Relaxed crystal structures

MgMo2O7 (P21/c), relaxed in r2SCAN+rVV10:
{"group": "P2_1/c", "cell": {"a": 8.013, "b": 5.697, "c": 14.387, "beta": 114.64}, "sites": [["Mg", "4e", 0.0296, 0.1288, 0.4114], ["Mo", "4e", 0.2501, 0.6246, 0.3659], ["Mo", "4e", 0.2862, 0.1353, 0.1382], ["O", "4e", 0.0786, 0.6106, 0.2431], ["O", "4e", 0.1328, 0.1339, 0.5715], ["O", "4e", 0.1724, 0.6315, 0.6063], ["O", "4e", 0.2198, 0.1082, 0.9376], ["O", "4e", 0.2209, 0.6196, 0.9212], ["O", "4e", 0.3376, 0.1811, 0.2641], ["O", "4e", 0.4843, 0.6333, 0.3692]]}

MoP2S2 (P3m1), relaxed in r2SCAN+rVV10:
{"group": "P3m1", "cell": {"a": 3.211, "c": 10.868}, "sites": [["Mo", "1a", 0, 0, 0], ["S", "1b", "1/3", "2/3", 0.1421], ["S", "1b", "1/3", "2/3", 0.858], ["P", "1a", 0, 0, 0.4386], ["P", "1c", "2/3", "1/3", 0.5524]]}

FeMoSi2N4F2 (Cm), relaxed in r2SCAN+rVV10:
{"group": "Cm", "cell": {"a": 29.815, "b": 2.908, "c": 5.005, "beta": 99.13}, "sites": [["Fe", "2a", 0.2516, 0, 0.8809], ["Fe", "2a", 0.7471, 0, 0.4589], ["Mo", "2a", 0, 0, 0], ["Mo", "2a", 0.5, 0, 0.5], ["Si", "2a", 0.1013, 0, 0.4301], ["Si", "2a", 0.3988, 0, 0.7388], ["Si", "2a", 0.6011, 0, 0.93], ["Si", "2a", 0.8989, 0, 0.239], ["N", "2a", 0.0421, 0, 0.3735], ["N", "2a", 0.1176, 0, 0.7799], ["N", "2a", 0.3826, 0, 0.0578], ["N", "2a", 0.4579, 0, 0.7937], ["N", "2a", 0.542, 0, 0.8732], ["N", "2a", 0.6174, 0, 0.279], ["N", "2a", 0.8824, 0, 0.557], ["N", "2a", 0.958, 0, 0.294], ["F", "2a", 0.2027, 0, 0.5218], ["F", "2a", 0.2824, 0, 0.3016], ["F", "2a", 0.7162, 0, 0.0381], ["F", "2a", 0.7959, 0, 0.8178]]}

NiCoMnMo4B7N7S8Cl6 (P3), relaxed in r2SCAN+rVV10:
{"group": "P3", "cell": {"a": 6.499, "c": 15.521}, "sites": [["B", "1a", 0, 0, 0], ["B", "3d", 0.1427, 0.4284, -0.0032], ["B", "3d", 0.8573, 0.5714, -0.0043], ["N", "1b", "1/3", "2/3", -0.004], ["N", "3d", 0.476, 0.0953, -0.0057], ["N", "3d", 0.1906, 0.2382, -0.0006], ["Mo", "1c", "2/3", "1/3", 0.311], ["Mo", "3d", 0.1659, 0.3332, 0.3113], ["S", "1a", 0, 0, 0.2127], ["S", "3d", 0.5007, -0.0005, 0.2125], ["S", "1a", 0, 0, 0.4103], ["S", "3d", 0.5016, 0.0002, 0.4097], ["Ni", "1a", 0, 0, 0.7041], ["Mn", "1b", "1/3", "2/3", 0.7035], ["Co", "1c", "2/3", "1/3", 0.7036], ["Cl", "3d", 0.3266, 0.0092, 0.6228], ["Cl", "3d", 0.6791, 0.0093, 0.7847]]}

NiCoMnMo4B7N7Se2S6Cl6 (P3), relaxed in r2SCAN+rVV10:
{"group": "P3", "cell": {"a": 6.518, "c": 15.646}, "sites": [["B", "1a", 0, 0, 0], ["B", "3d", 0.1427, 0.4285, 0.0008], ["B", "3d", 0.8571, 0.5713, 0.0009], ["N", "1b", "1/3", "2/3", 0.0007], ["N", "3d", 0.4762, 0.0954, 0.0011], ["N", "3d", 0.1905, 0.2382, 0.0003], ["Mo", "1c", "2/3", "1/3", 0.3175], ["Mo", "3d", 0.17, 0.3393, 0.3179], ["Se", "1a", 0, 0, 0.212], ["S", "3d", 0.4999, -0.0001, 0.2198], ["Se", "1a", 0, 0, 0.4243], ["S", "3d", 0.4994, 0.0007, 0.4156], ["Ni", "1a", 0, 0, 0.7095], ["Co", "1b", "1/3", "2/3", 0.7094], ["Mn", "1c", "2/3", "1/3", 0.709], ["Cl", "3d", 0.6723, -0.0095, 0.6293], ["Cl", "3d", 0.3203, -0.0089, 0.7894]]}

NiCoMnMo4B7N7Se2S6Cl6 (P-3), relaxed in r2SCAN+rVV10:
{"group": "P-3", "cell": {"a": 6.519, "c": 30.883}, "sites": [["B", "2d", "1/3", "2/3", 0.0524], ["B", "6g", 0.4763, 0.0952, 0.0532], ["B", "6g", 0.1905, 0.2382, 0.053], ["N", "2d", "2/3", "1/3", 0.0538], ["N", "6g", 0.8095, 0.7618, 0.0532], ["N", "6g", 0.5239, 0.9047, 0.0525], ["Mo", "2d", "2/3", "1/3", 0.2131], ["Mo", "6g", 0.1703, 0.3392, 0.2131], ["Se", "2c", 0, 0, 0.1594], ["S", "6g", 0.4996, 0.0008, 0.1635], ["Se", "2c", 0, 0, 0.267], ["S", "6g", 0.4989, 0.0003, 0.2626], ["Ni", "2c", 0, 0, 0.4116], ["Co", "2d", "1/3", "2/3", 0.4114], ["Mn", "2d", "2/3", "1/3", 0.4111], ["Cl", "6g", 0.673, -0.0095, 0.3708], ["Cl", "6g", 0.3216, -0.0089, 0.4519]]}

NiCoMnMo4B7N7S8Cl6 (P-3), relaxed in r2SCAN+rVV10:
{"group": "P-3", "cell": {"a": 6.501, "c": 30.696}, "sites": [["B", "2d", "1/3", "2/3", 0.0524], ["B", "6g", 0.4763, 0.0952, 0.0535], ["B", "6g", 0.1905, 0.2381, 0.0534], ["N", "2d", "2/3", "1/3", 0.0541], ["N", "6g", 0.8095, 0.7618, 0.0538], ["N", "6g", 0.5239, 0.9047, 0.0525], ["Mo", "2d", "2/3", "1/3", 0.2122], ["Mo", "6g", 0.1672, 0.3331, 0.2122], ["S", "2c", 0, 0, 0.1623], ["S", "6g", 0.4994, 0.0005, 0.1623], ["S", "2c", 0, 0, 0.2622], ["S", "6g", 0.4984, -0.0003, 0.262], ["Ni", "2c", 0, 0, 0.4109], ["Co", "2d", "1/3", "2/3", 0.4106], ["Mn", "2d", "2/3", "1/3", 0.4104], ["Cl", "6g", 0.6735, -0.0094, 0.3697], ["Cl", "6g", 0.3216, -0.009, 0.4515]]}

NiCoMnMo4B7N7SeS7Cl6 (P-3), relaxed in r2SCAN+rVV10:
{"group": "P-3", "cell": {"a": 6.51, "c": 30.837}, "sites": [["B", "2d", "1/3", "2/3", 0.0525], ["B", "6g", 0.4763, 0.0952, 0.0533], ["B", "6g", 0.1905, 0.2382, 0.053], ["N", "2d", "2/3", "1/3", 0.0539], ["N", "6g", 0.8095, 0.7618, 0.0533], ["N", "6g", 0.5239, 0.9047, 0.0526], ["Mo", "2d", "2/3", "1/3", 0.2137], ["Mo", "6g", 0.1688, 0.3362, 0.2137], ["Se", "2c", 0, 0, 0.1591], ["S", "6g", 0.4994, 0.0003, 0.1641], ["S", "2c", 0, 0, 0.2626], ["S", "6g", 0.4986, 0.0002, 0.2634], ["Ni", "2c", 0, 0, 0.4114], ["Co", "2d", "1/3", "2/3", 0.4111], ["Mn", "2d", "2/3", "1/3", 0.4109], ["Cl", "6g", 0.6736, -0.0095, 0.3704], ["Cl", "6g", 0.3217, -0.0089, 0.4518]]}

NiCoMnMo4B7N7SeS7Cl6 (P3), relaxed in r2SCAN+rVV10:
{"group": "P3", "cell": {"a": 6.51, "c": 30.529}, "sites": [["B", "1b", "1/3", "2/3", 0.0532], ["B", "3d", 0.4763, 0.0952, 0.0541], ["B", "3d", 0.1905, 0.2382, 0.0538], ["N", "1c", "2/3", "1/3", 0.0548], ["N", "3d", 0.8095, 0.7618, 0.0541], ["N", "3d", 0.5239, 0.9047, 0.0533], ["Mo", "1c", "2/3", "1/3", 0.2161], ["Mo", "3d", 0.1683, 0.3363, 0.216], ["Se", "1a", 0, 0, 0.1608], ["S", "3d", 0.4999, 0.0004, 0.1659], ["S", "1a", 0, 0, 0.2652], ["S", "3d", 0.5001, 0.0004, 0.2663], ["S", "1c", "2/3", "1/3", 0.3678], ["S", "3d", 0.166, 0.3329, 0.3667], ["Mo", "1a", 0, 0, 0.417], ["Mo", "3d", 0.4991, -0.0029, 0.417], ["Se", "1c", "2/3", "1/3", 0.4724], ["S", "3d", 0.1656, 0.3334, 0.467], ["Cl", "3d", 0.3399, 0.3243, 0.5767], ["Ni", "1c", "2/3", "1/3", 0.6181], ["Co", "1a", 0, 0, 0.6179], ["Mn", "1b", "1/3", "2/3", 0.6178], ["Cl", "3d", 0.9879, 0.3242, 0.659], ["Cl", "3d", 0.3466, 0.3427, 0.7562], ["Ni", "1c", "2/3", "1/3", 0.7972], ["Co", "1b", "1/3", "2/3", 0.7973], ["Mn", "1a", 0, 0, 0.7972], ["Cl", "3d", 0.9954, 0.3422, 0.8384], ["B", "1c", "2/3", "1/3", 0.9476], ["B", "3d", 0.5238, 0.9049, 0.9463], ["B", "3d", 0.8094, 0.7618, 0.9464], ["N", "1b", "1/3", "2/3", 0.9455], ["N", "3d", 0.1905, 0.2381, 0.946], ["N", "3d", 0.4762, 0.0953, 0.9474]]}

NiCoMnMo4B7N7SeS7Br3Cl3 (P-3), relaxed in r2SCAN+rVV10:
{"group": "P-3", "cell": {"a": 6.523, "c": 31.357}, "sites": [["B", "2d", "1/3", "2/3", 0.0516], ["B", "6g", 0.4763, 0.0952, 0.0524], ["B", "6g", 0.1905, 0.2382, 0.0521], ["N", "2d", "2/3", "1/3", 0.053], ["N", "6g", 0.8095, 0.7618, 0.0524], ["N", "6g", 0.5239, 0.9047, 0.0517], ["Mo", "2d", "2/3", "1/3", 0.2102], ["Mo", "6g", 0.1689, 0.3363, 0.2101], ["Se", "2c", 0, 0, 0.1565], ["S", "6g", 0.4993, 0.0003, 0.1614], ["S", "2c", 0, 0, 0.2581], ["S", "6g", 0.4986, 0.0003, 0.259], ["Ni", "2c", 0, 0, 0.4121], ["Co", "2d", "1/3", "2/3", 0.4128], ["Mn", "2d", "2/3", "1/3", 0.4152], ["Br", "6g", 0.6726, -0.0066, 0.367], ["Cl", "6g", 0.3188, -0.0116, 0.4528]]}

NiCoMnMo4B7N7SeS7Br3Cl3 (P3), relaxed in r2SCAN+rVV10:
{"group": "P3", "cell": {"a": 6.524, "c": 31.418}, "sites": [["B", "1b", "1/3", "2/3", 0.0514], ["B", "3d", 0.4763, 0.0952, 0.0522], ["B", "3d", 0.1905, 0.2382, 0.0519], ["N", "1c", "2/3", "1/3", 0.0528], ["N", "3d", 0.8095, 0.7618, 0.0521], ["N", "3d", 0.5239, 0.9047, 0.0515], ["Mo", "1c", "2/3", "1/3", 0.2096], ["Mo", "3d", 0.1689, 0.3363, 0.2096], ["Se", "1a", 0, 0, 0.156], ["S", "3d", 0.4993, 0.0003, 0.161], ["S", "1a", 0, 0, 0.2575], ["S", "3d", 0.4986, 0.0003, 0.2583], ["Br", "3d", 0.6688, -0.0046, 0.3668], ["Ni", "1a", 0, 0, 0.4111], ["Ni", "1b", "1/3", "2/3", 0.4108], ["Co", "1c", "2/3", "1/3", 0.4107], ["Br", "3d", 0.3303, -0.0041, 0.4549], ["Cl", "3d", 0.6755, 0.0002, 0.5536], ["Co", "1a", 0, 0, 0.5947], ["Mn", "1b", "1/3", "2/3", 0.5951], ["Mn", "1c", "2/3", "1/3", 0.5951], ["Cl", "3d", 0.321, -0.0001, 0.6362], ["S", "1a", 0, 0, 0.7423], ["S", "3d", 0.5013, -0.0003, 0.7414], ["Mo", "1b", "1/3", "2/3", 0.7901], ["Mo", "3d", 0.8312, 0.6637, 0.7902], ["Se", "1a", 0, 0, 0.8437], ["S", "3d", 0.5006, -0.0003, 0.8388], ["B", "1c", "2/3", "1/3", 0.9483], ["B", "3d", 0.5237, 0.9048, 0.9475], ["B", "3d", 0.8095, 0.7618, 0.9478], ["N", "1b", "1/3", "2/3", 0.947], ["N", "3d", 0.1905, 0.2382, 0.9476], ["N", "3d", 0.4761, 0.0953, 0.9483]]}

MoP2S2 (P63/mmc), relaxed in r2SCAN+rVV10:
{"group": "P6_3/mmc", "cell": {"a": 3.209, "c": 21.522}, "sites": [["Mo", "2c", "1/3", "2/3", 0.25], ["S", "4f", "1/3", "2/3", 0.6782], ["P", "4f", "1/3", "2/3", 0.0288]]}

MoP2S2 (P-3m1), relaxed in r2SCAN+rVV10:
{"group": "P-3m1", "cell": {"a": 3.208, "c": 21.643}, "sites": [["Mo", "2d", "1/3", "2/3", 0.1431], ["S", "2d", "2/3", "1/3", 0.0717], ["S", "2d", "2/3", "1/3", 0.2145], ["P", "2d", "1/3", "2/3", 0.3629], ["P", "2d", "2/3", "1/3", 0.4202]]}
